Relaxed structures: amorphous SiO2/HfO2 with an oxide layer of 75% Sc and 25% Ce

Each slab has the added oxide between SiO2 below and HfO2 above. Learned potentials melted, quenched and relaxed it. DFT then relaxed only its middle, for up to 12 steps.

A slab (Ce2Hf24O109Sc6Si24), relaxed in r2SCAN:
165
Lattice="10.5 0 0 0 10.5 0 0 0 29" pbc="T T F"
O 3.967 4.629 5.184
O 3.258 1.998 5.419
O 1.226 3.705 5.475
O 4.621 7.228 5.517
Si 2.859 3.557 5.779
O 6.643 5.344 5.847
Si 5.016 5.669 5.931
O 9.648 1.973 6.247
O 9.304 4.615 6.227
O 6.356 9.007 6.181
O 3.869 9.921 6.236
O 8.404 7.239 6.285
O 8.76 9.915 6.408
Si 10.417 3.417 6.458
Si 4.815 8.59 6.451
Si 8.084 5.656 6.612
Si 3.644 0.997 6.666
Si 7.81 8.662 6.813
Si 8.967 0.831 7.196
O 5.014 1.647 7.254
O 2.965 3.715 7.39
O 4.716 5.544 7.509
O 2.458 1.23 7.808
O 7.546 1.38 7.754
O 0.539 3.223 7.976
O 4.599 8.04 7.98
O 8.011 5.58 8.24
O 2.336 6.853 8.164
Si 2.073 2.758 8.342
Si 6.07 1.26 8.402
Si 3.93 6.607 8.406
O 7.625 8.585 8.446
O 9.85 0.458 8.491
O 5.637 10.237 8.77
O 10.43 6.488 8.964
O 0.984 8.976 9.056
Si 1.228 7.398 9.189
Si 8.991 5.91 9.47
O 6.039 2.375 9.6
Si 10.456 10.072 9.667
O 2.567 2.958 9.852
O 4.173 6.194 9.977
Si 7.885 8.505 10.036
O 9.122 4.562 10.35
O 8.272 6.98 10.427
O 9.189 9.407 10.443
O 1.725 7.25 10.69
O 0.755 0.474 10.771
O 6.695 8.846 11.09
Si 6.076 2.156 11.17
Si 3.102 2.988 11.355
O 9.69 2.393 11.493
Si 8.713 3.661 11.598
Si 4.197 5.885 11.567
O 4.53 2.247 11.728
O 7.075 3.338 11.749
O 6.813 0.862 11.782
O 3.339 4.486 11.901
Si 0.494 1.537 11.955
O 5.677 5.729 12.133
O 1.889 2.368 12.241
Si 1.821 7.324 12.271
Si 6.523 9.849 12.326
O 3.372 6.899 12.538
O 0.631 6.434 12.848
O 8.812 4.375 13.038
O 1.63 8.786 12.957
O 5.062 9.922 13.021
O 0.095 0.994 13.414
Sc 6.68 4.899 13.52
O 7.569 9.541 13.568
Sc 10.085 5.485 14.09
O 7.656 6.411 14.349
Ce 9.01 0.318 14.637
Hf 4.623 0.429 14.645
Si 1.513 8.89 14.566
Sc 3.109 3.83 14.757
O 5.077 4.511 14.85
O 1.3 4.66 14.905
O 0.045 9.377 15.017
O 2.779 9.896 14.997
O 6.301 1.565 15.075
O 3.266 1.904 15.064
O 1.979 7.546 15.391
O 8.03 3.429 15.71
Ce 7.055 7.87 15.685
O 5.024 7.157 15.851
O 9.767 5.911 16.033
O 5.13 9.74 16.107
Si 6.844 2.456 16.299
O 8.101 9.781 16.331
Sc 2.073 1.031 16.602
Sc 1.407 5.835 16.593
Hf 3.551 8.525 16.612
O 3.13 4.246 16.799
Hf 4.935 5.31 16.781
Hf 8.665 4.731 17.127
O 7.01 5.932 17.138
O 1.774 9.595 17.191
O 5.863 3.293 17.292
O 0.452 1.65 17.448
O 7.645 1.621 17.493
O 3.236 6.688 17.465
O 3.408 1.495 18.047
O 0.481 7.135 17.987
O 7.12 8.202 18.163
O 10.285 4.524 18.287
Hf 7.668 10.067 18.274
O 3.809 8.956 18.654
Hf 0.788 9.02 18.771
O 4.866 5.261 18.874
Sc 3.342 3.561 18.983
O 9.581 10.101 18.991
O 6.023 0.361 19.144
O 7.63 4.485 19.054
Hf 6.893 2.604 19.242
Hf 0.205 1.527 19.416
Hf 7.032 6.494 19.363
Hf 3.923 0.331 19.518
O 2.214 5.216 19.46
Hf 3.6 6.835 19.473
Hf 0.298 5.941 19.579
O 1.735 0.011 19.709
O 8.81 2.21 19.949
O 8.907 7.026 19.907
O 1.789 2.621 19.997
O 5.024 2.592 19.991
O 5.419 7.485 20.09
O 1.722 7.67 20.059
O 0.075 1.083 21.641
O 3.579 1.083 21.646
O 7.076 1.085 21.644
O 0.077 6.332 21.641
O 3.579 6.333 21.644
O 7.072 6.334 21.646
O 0.079 3.608 21.836
O 3.58 3.61 21.837
O 7.074 3.611 21.838
O 0.077 8.86 21.836
O 3.58 8.86 21.837
O 7.075 8.862 21.836
Hf 1.829 2.494 22.124
Hf 5.327 2.493 22.128
Hf 8.826 2.494 22.126
Hf 1.827 7.746 22.123
Hf 5.327 7.743 22.127
Hf 8.826 7.745 22.125
Hf 0.078 5.08 23.225
Hf 3.579 5.08 23.228
Hf 7.076 5.079 23.23
Hf 0.078 10.333 23.226
Hf 3.58 10.329 23.228
Hf 7.078 10.331 23.228
O 1.823 1.126 23.598
O 5.331 1.124 23.604
O 8.829 1.124 23.601
O 1.825 6.374 23.594
O 5.327 6.373 23.602
O 8.829 6.371 23.595
O 1.83 9.184 23.649
O 1.83 3.932 23.651
O 5.325 3.93 23.659
O 8.827 3.93 23.652
O 5.328 9.181 23.655
O 8.826 9.182 23.651

A slab (Ce2Hf24O109Sc6Si24), relaxed in r2SCAN:
165
Lattice="10.5 0 0 0 10.5 0 0 0 29" pbc="T T F"
O 2.502 4.258 5.123
O 5.231 5.897 5.345
O 10.445 3.09 5.542
Si 3.899 4.96 5.773
O 7.493 2.953 5.967
O 7.966 6.501 6.002
Si 1.437 3.488 6.136
O 4.702 3.563 6.101
Si 9.06 3.06 6.482
Si 6.396 6.218 6.489
O 0.376 6.528 6.515
O 3.147 6.063 6.745
O 2.119 2.193 6.8
Si 6.14 3.351 6.849
Si 9.309 6.097 6.885
O 9.16 4.525 7.126
O 5.918 7.503 7.345
O 6.425 4.864 7.426
Si 1.668 5.991 7.436
O 9.197 1.808 7.515
O 1.319 4.409 7.496
O 5.834 2.175 7.919
O 5.696 10.062 8.084
O 3.481 0.656 8.165
O 9.209 6.753 8.333
Si 2.323 1.757 8.353
Si 6.169 8.598 8.505
Si 5.029 0.92 8.584
O 7.749 8.847 8.696
O 0.892 1.212 8.874
O 1.892 6.64 8.915
Si 9.854 1.72 8.998
Si 8.906 7.937 9.361
O 2.552 2.91 9.489
O 10.284 3.217 9.604
O 5.511 8.104 9.935
O 10.234 8.738 9.859
O 8.948 0.939 10.05
O 5.04 1.166 10.159
Si 1.207 3.327 10.416
Si 2.079 6.302 10.465
O 8.332 7.231 10.693
O 1.49 4.874 10.839
O 3.633 6.467 10.833
Si 5.027 7.186 11.171
Si 0.483 8.745 11.312
O 1.391 7.397 11.436
O 4.978 3.538 11.486
Si 5.016 1.921 11.568
O 6.003 5.955 11.552
O 1.297 10.027 11.712
O 1.14 2.447 11.757
Sc 8.556 1.544 11.865
O 8.72 3.459 11.942
O 6.499 1.597 12.201
Si 8.533 7.433 12.265
Si 5.468 4.717 12.496
O 9.823 8.458 12.49
O 3.991 1.285 12.62
O 4.8 7.972 12.639
Sc 1.941 1.046 12.812
O 7.341 8.307 12.876
O 8.7 6.017 12.957
Si 8.36 4.439 13.132
O 6.748 4.305 13.414
O 4.225 5.157 13.43
O 8.301 0.407 13.54
Si 6.004 8.287 13.775
Hf 6.291 1.08 14.144
O 0.851 5.732 14.148
Ce 2.864 6.666 14.084
O 0.678 0.649 14.31
O 9.285 4.024 14.412
O 5.732 9.717 14.429
Sc 9.7 9.805 14.392
Si 0.265 4.446 14.939
O 6.124 7.204 14.956
O 1.748 8.191 14.959
O 1.241 3.205 15.186
O 4.732 1.766 15.28
O 7.405 2.214 15.274
O 9.195 7.857 15.463
Sc 0.443 7.105 16.046
O 2.676 5.889 16.111
Sc 0.515 1.588 16.191
O 9.656 0.028 16.257
O 7.234 4.779 16.41
O 0.027 5.112 16.429
Hf 7.538 6.914 16.429
Si 7.62 3.178 16.513
O 2.483 0.925 16.571
Si 3.971 1.613 16.641
O 9.103 2.938 17.16
O 7.516 8.865 17.367
O 3.881 2.972 17.599
Hf 2.498 4.593 17.557
O 6.612 2.671 17.731
O 4.672 0.62 17.763
O 0.7 8.297 17.802
O 9.037 6.574 17.915
O 1.023 3.092 17.966
Hf 9.392 9.574 17.964
O 6.361 6.656 18.068
Ce 2.535 9.648 18.109
O 4.462 8.63 18.171
Hf 9.828 4.548 18.363
Sc 5.929 4.642 18.39
O 0.477 0.377 18.488
O 3.974 5.475 18.594
Hf 6.187 9.837 18.567
O 1.203 5.589 18.697
O 8.137 0.413 18.794
O 7.873 4.487 19.07
Hf 7.646 2.25 19.513
Hf 1.04 1.952 19.63
Hf 4.329 1.954 19.611
Hf 4.596 7.116 19.591
O 2.741 0.63 19.691
Hf 0.564 7.205 19.665
Hf 7.828 6.545 19.758
O 5.993 0.81 19.94
O 2.517 8.108 19.935
O 9.48 8.496 19.943
O 9.671 2.897 19.951
O 2.644 3.187 20.09
O 5.85 3.29 20.067
O 6.209 8.495 20.062
O 9.692 5.775 20.208
O 6.01 5.845 20.287
O 0.815 2.073 21.724
O 4.312 2.073 21.724
O 7.814 2.076 21.723
O 0.816 7.324 21.726
O 4.313 7.324 21.727
O 7.817 7.325 21.726
O 0.82 4.601 21.921
O 4.319 4.6 21.92
O 7.819 4.602 21.918
O 0.818 9.849 21.92
O 4.318 9.849 21.92
O 7.819 9.851 21.917
Hf 2.568 3.485 22.21
Hf 6.069 3.486 22.208
Hf 9.569 3.487 22.208
Hf 2.568 8.736 22.212
Hf 6.068 8.737 22.209
Hf 9.568 8.737 22.21
Hf 0.819 0.822 23.308
Hf 4.319 0.822 23.308
Hf 7.819 0.823 23.306
Hf 0.821 6.072 23.31
Hf 4.321 6.07 23.31
Hf 7.82 6.071 23.309
O 2.565 2.115 23.683
O 6.066 2.116 23.679
O 9.566 2.116 23.679
O 2.571 4.923 23.735
O 6.071 4.925 23.734
O 9.57 4.925 23.734
O 2.565 7.365 23.685
O 6.066 7.366 23.682
O 9.568 7.366 23.683
O 2.569 10.174 23.734
O 6.07 10.175 23.733
O 9.568 10.175 23.734

A slab (Ce2Hf24O109Sc6Si24), relaxed in r2SCAN:
165
Lattice="10.5 0 0 0 10.5 0 0 0 29" pbc="T T F"
O 4.016 4.548 5.432
O 9.2 5.596 5.503
O 5.059 8.904 5.512
O 6.581 5.103 5.637
O 1.372 5.433 5.551
O 3.246 7.139 5.611
O 7.426 7.683 5.677
O 7.062 10.428 5.749
O 5.934 2.507 5.795
O 8.515 2.015 5.898
O 2.529 9.743 5.89
Si 2.9 5.617 6.019
O 0.161 3.307 6.071
Si 5.436 4.038 6.103
Si 7.759 6.128 6.086
O 0.315 0.647 6.201
Si 0.003 4.905 6.224
Si 3.629 8.592 6.183
Si 6.535 8.962 6.178
Si 7.073 1.446 6.329
Si 9.963 1.967 6.601
Si 1.467 10.311 6.974
O 2.956 5.472 7.644
O 5.168 4.098 7.718
O 7.894 6.068 7.697
O 0.84 8.974 7.693
O 10.377 5.223 7.823
O 3.792 8.636 7.819
O 6.391 8.9 7.817
O 7.075 1.338 7.947
O 2.117 0.875 8.048
O 9.82 1.981 8.221
O 5.305 6.587 8.178
Si 4.356 5.309 8.442
O 4.625 1.343 8.527
O 8.943 9.984 8.496
Si 5.158 8.145 8.56
Si 9.157 5.873 8.676
Si 10.161 8.89 8.802
O 9.664 7.396 9.142
Si 3.169 1.129 9.243
Si 6.091 1.621 9.199
Si 9.671 0.748 9.291
O 6.617 3.017 9.911
O 8.628 4.931 9.901
O 0.262 10.014 9.911
O 3.939 5.138 9.971
O 2.804 2.461 10.053
O 5.322 8.454 10.125
O 3.176 10.333 10.213
O 6.214 0.516 10.395
O 9.339 1.512 10.681
Si 7.343 4.271 10.684
O 6.264 5.451 10.957
Si 5.881 9.605 11.117
O 1.656 7.483 11.178
Si 4.705 5.279 11.402
Ce 2.005 9.308 11.682
O 7.283 9.173 11.807
Sc 2.659 2.684 11.937
O 1.26 1.118 11.957
Si 10.162 1.162 12.061
O 7.743 3.797 12.196
O 4.427 3.856 12.171
O 4.046 6.429 12.282
O 4.785 9.694 12.311
O 9.712 10.172 12.477
O 1.23 4.156 12.694
Sc 2.176 6.249 12.862
Si 8.42 9.233 12.928
O 3.797 1.47 13.097
O 9.859 2.246 13.213
O 9.153 7.843 13.222
Si 4.607 0.153 13.633
Sc 5.431 2.832 13.668
O 1.751 8.037 13.743
Si 0.138 3.567 13.753
Si 7.84 4.222 13.796
O 5.991 0.86 14.078
O 9.415 4.635 14.072
O 6.474 5.006 14.182
O 8.113 9.872 14.407
O 7.523 2.807 14.552
O 2.738 5.57 14.714
O 3.917 9.777 14.74
O 0.958 3.188 15.139
Ce 10.087 8.482 15.091
O 4.518 3.23 15.271
Hf 7.606 1.08 15.52
Sc 2.842 8.367 15.5
Sc 4.876 5.214 15.587
O 1.179 10.056 15.588
O 8.593 7.485 16.056
O 9.436 1.194 16.249
Hf 1.497 5.032 16.216
O 4.391 7.159 16.248
O 1.115 7.148 16.312
Hf 0.957 1.315 16.401
O 6.354 1.332 17.042
O 2.936 1.28 17.12
Sc 4.64 2.488 17.232
O 10.346 4.528 17.209
O 2.941 4.285 17.276
O 5.725 4.363 17.252
O 6.426 9.238 17.618
O 9.855 9.262 17.626
O 2.849 8.879 17.683
Hf 8.132 8.033 17.893
Hf 4.857 7.88 18.074
Hf 0.899 7.945 18.235
O 0.864 1.025 18.422
O 6.667 6.772 18.352
O 9.601 6.909 18.752
Hf 2.907 0.114 18.888
O 1.507 6.221 18.888
Hf 6.39 0.242 19.03
O 4.615 1.218 19.011
O 8.12 1.257 19.144
Hf 6.225 4.975 19.075
Hf 9.999 4.958 19.076
O 4.362 6.285 19.135
Hf 9.703 0.153 19.219
Hf 2.913 4.839 19.241
O 8.112 4.275 19.51
O 4.632 3.778 19.642
O 8.126 9.234 19.642
O 4.598 9.266 19.585
O 1.133 3.834 19.688
O 1.14 9.313 19.681
O 2.87 5.181 21.28
O 6.372 5.182 21.279
O 9.87 5.181 21.279
O 2.869 10.433 21.292
O 6.372 10.432 21.289
O 9.868 10.432 21.294
O 2.87 2.652 21.479
O 6.367 2.653 21.48
O 9.868 2.653 21.48
O 2.87 7.907 21.484
O 6.368 7.905 21.483
O 9.87 7.906 21.484
Hf 1.12 3.767 21.761
Hf 4.619 3.766 21.763
Hf 8.118 3.768 21.762
Hf 1.12 9.02 21.776
Hf 4.62 9.018 21.774
Hf 8.119 9.02 21.775
Hf 2.869 1.183 22.874
Hf 6.369 1.181 22.873
Hf 9.868 1.185 22.875
Hf 2.869 6.428 22.866
Hf 6.368 6.428 22.866
Hf 9.869 6.427 22.866
O 1.119 5.132 23.236
O 4.62 5.132 23.236
O 8.122 5.133 23.236
O 4.623 10.384 23.248
O 1.119 2.329 23.291
O 4.617 2.326 23.294
O 8.117 2.329 23.292
O 1.119 7.573 23.295
O 4.618 7.572 23.296
O 8.117 7.573 23.295
O 1.12 10.387 23.251
O 8.117 10.386 23.25

A slab (Ce2Hf24O109Sc6Si24), relaxed in r2SCAN:
165
Lattice="10.5 0 0 0 10.5 0 0 0 29" pbc="T T F"
O 6.726 3.791 5.204
O 4.233 2.712 5.273
O 1.91 1.123 5.663
O 9.252 4.657 5.7
Si 5.255 3.833 5.889
O 4.84 5.424 5.867
O 0.233 6.815 6.017
O 0.331 9.541 6.038
Si 3.357 1.663 6.19
Si 7.985 3.82 6.231
O 4.16 0.255 6.417
O 8.288 2.269 6.55
O 8.543 8.26 6.492
Si 10.364 5.351 6.655
Si 10.164 8.204 6.652
Si 1.011 0.326 6.764
O 1.026 4.237 6.798
O 6.202 9.382 6.891
O 4.175 7.852 7.023
Si 4.406 6.244 7.233
Si 4.647 9.438 7.27
O 10.489 1.35 7.47
O 2.946 2.609 7.471
O 5.408 3.419 7.485
Si 7.622 9.087 7.545
O 7.623 4.59 7.622
O 3.037 5.492 7.624
Si 8.918 1.454 7.788
Si 2.288 4.052 7.799
O 8.337 10.475 7.882
O 1.908 10.267 7.989
O 9.9 5.67 8.187
O 10.433 8.205 8.266
O 5.475 5.844 8.442
Si 6.268 4.406 8.475
O 4.267 9.809 8.812
O 7.386 8.302 8.93
O 8.599 2.178 9.186
Si 10.288 6.881 9.193
O 1.893 3.966 9.368
Si 2.772 10.134 9.377
O 6.498 3.914 9.96
O 1.064 6.421 10.054
O 2.937 1.009 10.239
Si 8.239 8.681 10.264
O 9.051 10.118 10.306
O 9.254 7.412 10.379
O 2.298 8.944 10.378
Si 8.846 1.219 10.533
Si 1.658 4.982 10.583
O 10.132 1.891 11.223
O 2.911 5.554 11.398
O 7.084 8.88 11.363
Si 3.751 1.156 11.649
O 7.588 1.332 11.615
O 0.56 4.344 11.578
O 4.847 2.283 11.806
Sc 6.434 3.491 11.84
O 4.492 10.14 11.784
Ce 2.672 7.601 12.045
Si 10.142 3.189 12.202
Si 5.784 9.265 12.213
O 5.093 7.823 12.483
O 8.678 3.648 12.682
O 5.961 5.178 12.677
O 2.586 1.256 12.8
Si 7.645 0.788 13.187
Si 5.402 6.451 13.448
O 6.442 10.143 13.432
O 9.012 0.121 13.645
O 0.308 2.666 13.616
O 3.827 6.282 13.831
O 1.661 8.23 13.781
Si 1.789 2.006 14.018
O 7.172 1.966 14.189
O 2.643 3.185 14.625
O 6.421 6.959 14.574
Sc 8.763 3.204 14.806
O 1.422 0.754 15.023
Sc 3.103 4.993 15.194
Si 1.347 7.688 15.345
O 1.452 6.093 15.367
Sc 9.98 10.387 15.382
O 10.414 8.383 15.796
Sc 3.12 10.326 15.766
Ce 6.388 0.044 15.9
O 8.393 4.743 15.907
O 4.831 9.107 15.941
O 9.33 1.696 16.036
O 4.571 1.24 16.063
O 4.849 5.069 16.202
Sc 6.753 5.955 16.182
O 2.444 8.459 16.283
O 8.278 9.717 16.65
O 8.226 6.768 17.625
O 3.11 3.331 17.84
O 0.36 3.4 17.848
O 5.653 6.877 17.832
Hf 4.087 8.357 17.842
O 0.139 10.352 17.789
O 3.041 10.431 17.756
O 3.114 6.59 17.88
O 0.27 6.735 17.928
Hf 9.596 8.43 17.876
O 5.65 3.237 18.004
O 8.368 3.322 18.035
O 5.669 10.411 17.973
Hf 9.644 1.756 18.066
Hf 9.448 5.064 18.105
Hf 4.279 1.636 18.195
Hf 4.325 4.953 18.229
O 8.064 1.285 19.297
O 8.085 8.653 19.32
Hf 1.593 10.298 19.347
Hf 1.685 3.33 19.406
Hf 1.661 6.746 19.403
Hf 6.929 6.893 19.402
O 2.748 8.562 19.414
Hf 6.964 3.268 19.453
Hf 6.843 10.227 19.538
O 2.779 1.537 19.622
O 8.051 5.162 19.596
O 2.798 5.015 19.731
O 0.274 1.581 19.827
O 0.236 5.036 19.846
O 5.504 8.515 19.848
O 0.241 8.582 19.762
O 5.536 1.555 19.919
O 5.565 5.085 19.858
O 1.407 3.311 21.529
O 6.656 3.314 21.528
O 1.404 6.801 21.53
O 6.655 6.804 21.53
O 1.402 10.302 21.526
O 6.652 10.307 21.525
O 4.129 3.304 21.729
O 9.377 3.305 21.723
O 4.127 6.802 21.73
O 9.377 6.804 21.726
O 4.124 10.3 21.723
O 9.376 10.306 21.717
Hf 5.238 1.552 22.011
Hf 10.49 1.555 22.009
Hf 5.243 5.054 22.017
Hf 10.493 5.055 22.013
Hf 5.238 8.552 22.013
Hf 10.489 8.554 22.009
Hf 2.654 3.301 23.116
Hf 7.905 3.303 23.113
Hf 2.653 6.799 23.118
Hf 7.904 6.804 23.116
Hf 2.652 10.298 23.114
Hf 7.904 10.304 23.109
O 3.797 1.546 23.536
O 1.356 1.555 23.483
O 6.607 1.558 23.482
O 9.049 1.552 23.534
O 3.802 5.05 23.542
O 1.36 5.054 23.491
O 6.611 5.057 23.492
O 9.052 5.053 23.536
O 1.356 8.551 23.485
O 3.797 8.551 23.541
O 6.608 8.559 23.484
O 9.049 8.557 23.535

A slab (Ce2Hf24O109Sc6Si24), relaxed in r2SCAN:
165
Lattice="10.5 0 0 0 10.5 0 0 0 29" pbc="T T F"
O 2.177 1.953 5.024
O 4.917 3.121 5.286
O 10.025 1.533 5.442
O 7.594 2.522 5.538
O 1.139 9.95 5.544
O 7.888 10.375 5.671
Si 1.027 1.058 5.802
Si 3.613 2.255 5.797
O 4.228 0.771 5.971
Si 8.544 1.323 6.086
Si 6.32 3.353 6.123
O 6.665 4.953 6.13
O 7.317 7.693 6.068
O 0.892 7.412 6.282
O 9.104 5.886 6.403
O 3.289 8.769 6.422
O 0.946 4.78 6.625
Si 1.653 8.799 6.591
Si 7.544 6.204 6.71
Si 7.343 9.203 6.671
Si 0.102 6.146 6.932
Si 4.272 9.977 6.94
O 3.107 3.1 7.097
O 5.803 9.532 7.062
O 1.308 1.248 7.407
O 6.145 2.661 7.601
Si 2.081 4.221 7.632
O 8.712 1.345 7.731
O 3.034 5.487 7.988
O 8.376 9.32 7.951
O 1.35 9.315 8.132
O 3.615 0.023 8.325
O 7.179 6.339 8.289
Si 2.012 0.276 8.519
O 10.498 6.438 8.512
Si 8.544 0.18 8.855
Si 6.544 2.104 9.048
O 1.455 3.531 8.996
O 6.974 0.555 9.283
Si 3.459 5.924 9.509
O 7.681 3.065 9.652
O 5.126 2.224 9.826
O 1.891 1.024 9.928
O 4.689 4.918 9.851
Si 7.271 6.744 9.878
O 3.821 7.45 9.898
Si 10.177 6.996 9.986
O 9.459 0.475 10.109
O 8.681 7.508 10.079
Si 1.745 2.597 10.317
O 6.241 7.923 10.302
O 2.262 5.577 10.523
Si 4.632 3.498 10.615
O 0.686 8.152 10.567
Sc 9.06 2.369 10.788
O 7.206 5.487 10.909
O 3.102 3.172 11.056
O 10.293 5.752 11.063
Si 4.825 8.045 11.075
O 0.501 2.666 11.347
O 4.354 9.524 11.59
Si 1.248 5.593 11.743
O 5.541 3.642 11.973
Si 7.053 4.433 12.163
Si 0.88 8.373 12.168
O 8.238 3.341 12.312
O 4.916 7.201 12.446
O 3.377 1.27 12.746
O 1.603 6.945 12.659
O 1.969 9.461 12.695
Si 3.479 10.186 12.812
O 1.403 4.522 12.9
O 9.982 8.506 12.911
O 6.837 5.263 13.518
Sc 3.974 3.008 13.55
Ce 0.396 2.601 13.94
O 4.007 4.997 13.947
Hf 5.381 6.443 14.2
Sc 2.18 5.727 14.444
O 3.965 9.861 14.373
Sc 9.088 7.989 14.587
O 1.38 0.597 14.752
O 5.279 2.388 14.864
O 2.29 3.283 14.895
O 10.17 4.127 15.035
O 9.014 1.795 15.108
O 7.13 7.437 15.123
O 0.282 7.17 15.264
O 3.572 7.164 15.256
O 9.691 9.712 15.346
Ce 1.643 9.348 15.439
O 7.096 10.47 15.472
Sc 5.197 0.534 15.573
Si 8.624 0.361 15.782
O 5.619 5.513 16.329
O 1.914 5.528 16.425
O 0.41 2.11 16.743
Sc 5.284 3.43 16.697
Hf 9.15 3.37 16.68
O 3.698 1.894 16.751
O 7.179 2.687 16.928
Hf 1.999 3.488 16.915
O 8.571 5.341 16.89
Hf 7.128 6.743 16.995
Hf 0.072 6.322 17.186
Hf 3.702 6.427 17.201
O 8.944 7.844 17.275
O 8.84 0.438 17.443
O 1.865 7.849 17.351
O 5.337 7.825 17.464
O 3.726 4.441 17.586
O 0.238 4.401 17.699
O 5.434 0.144 17.82
O 1.935 10.483 17.893
Hf 0.226 1.15 18.502
Hf 7.133 1.346 18.486
Hf 3.674 1.088 18.568
O 9 2.559 18.75
O 1.963 2.478 18.795
O 5.391 2.565 18.754
Hf 8.905 8.55 19.149
Hf 1.924 8.682 19.149
O 0.114 6.999 19.235
O 7.182 7.117 19.235
Hf 5.52 8.782 19.167
O 3.508 6.98 19.255
O 0.049 9.702 19.335
O 7.303 9.796 19.339
O 3.709 9.658 19.505
O 7.175 4.4 20.232
O 3.667 4.365 20.337
O 0.173 4.356 20.365
O 0.183 1.788 20.481
O 3.688 1.823 20.504
O 7.179 1.848 20.478
Hf 1.924 3.398 20.723
Hf 5.413 3.406 20.686
Hf 8.922 3.402 20.692
O 1.899 7.824 21.077
O 5.401 7.823 21.071
O 8.914 7.82 21.076
Hf 0.171 6.286 21.275
Hf 3.671 6.29 21.274
Hf 7.176 6.287 21.273
O 5.41 10.396 21.742
O 1.92 5.301 21.772
O 5.421 5.303 21.771
O 8.92 5.297 21.781
O 1.904 10.394 21.753
O 8.904 10.39 21.756
Hf 0.15 0.993 22.301
Hf 3.651 0.995 22.291
Hf 7.152 0.995 22.302
O 1.91 2.331 22.456
O 5.408 2.331 22.458
O 8.911 2.327 22.474
Hf 1.907 8.726 22.882
Hf 5.408 8.731 22.877
Hf 8.91 8.723 22.884
O 0.161 7.472 23.021
O 3.66 7.476 23.015
O 7.161 7.478 23.012
O 0.156 9.913 23.602
O 3.663 9.917 23.594
O 7.15 9.916 23.602
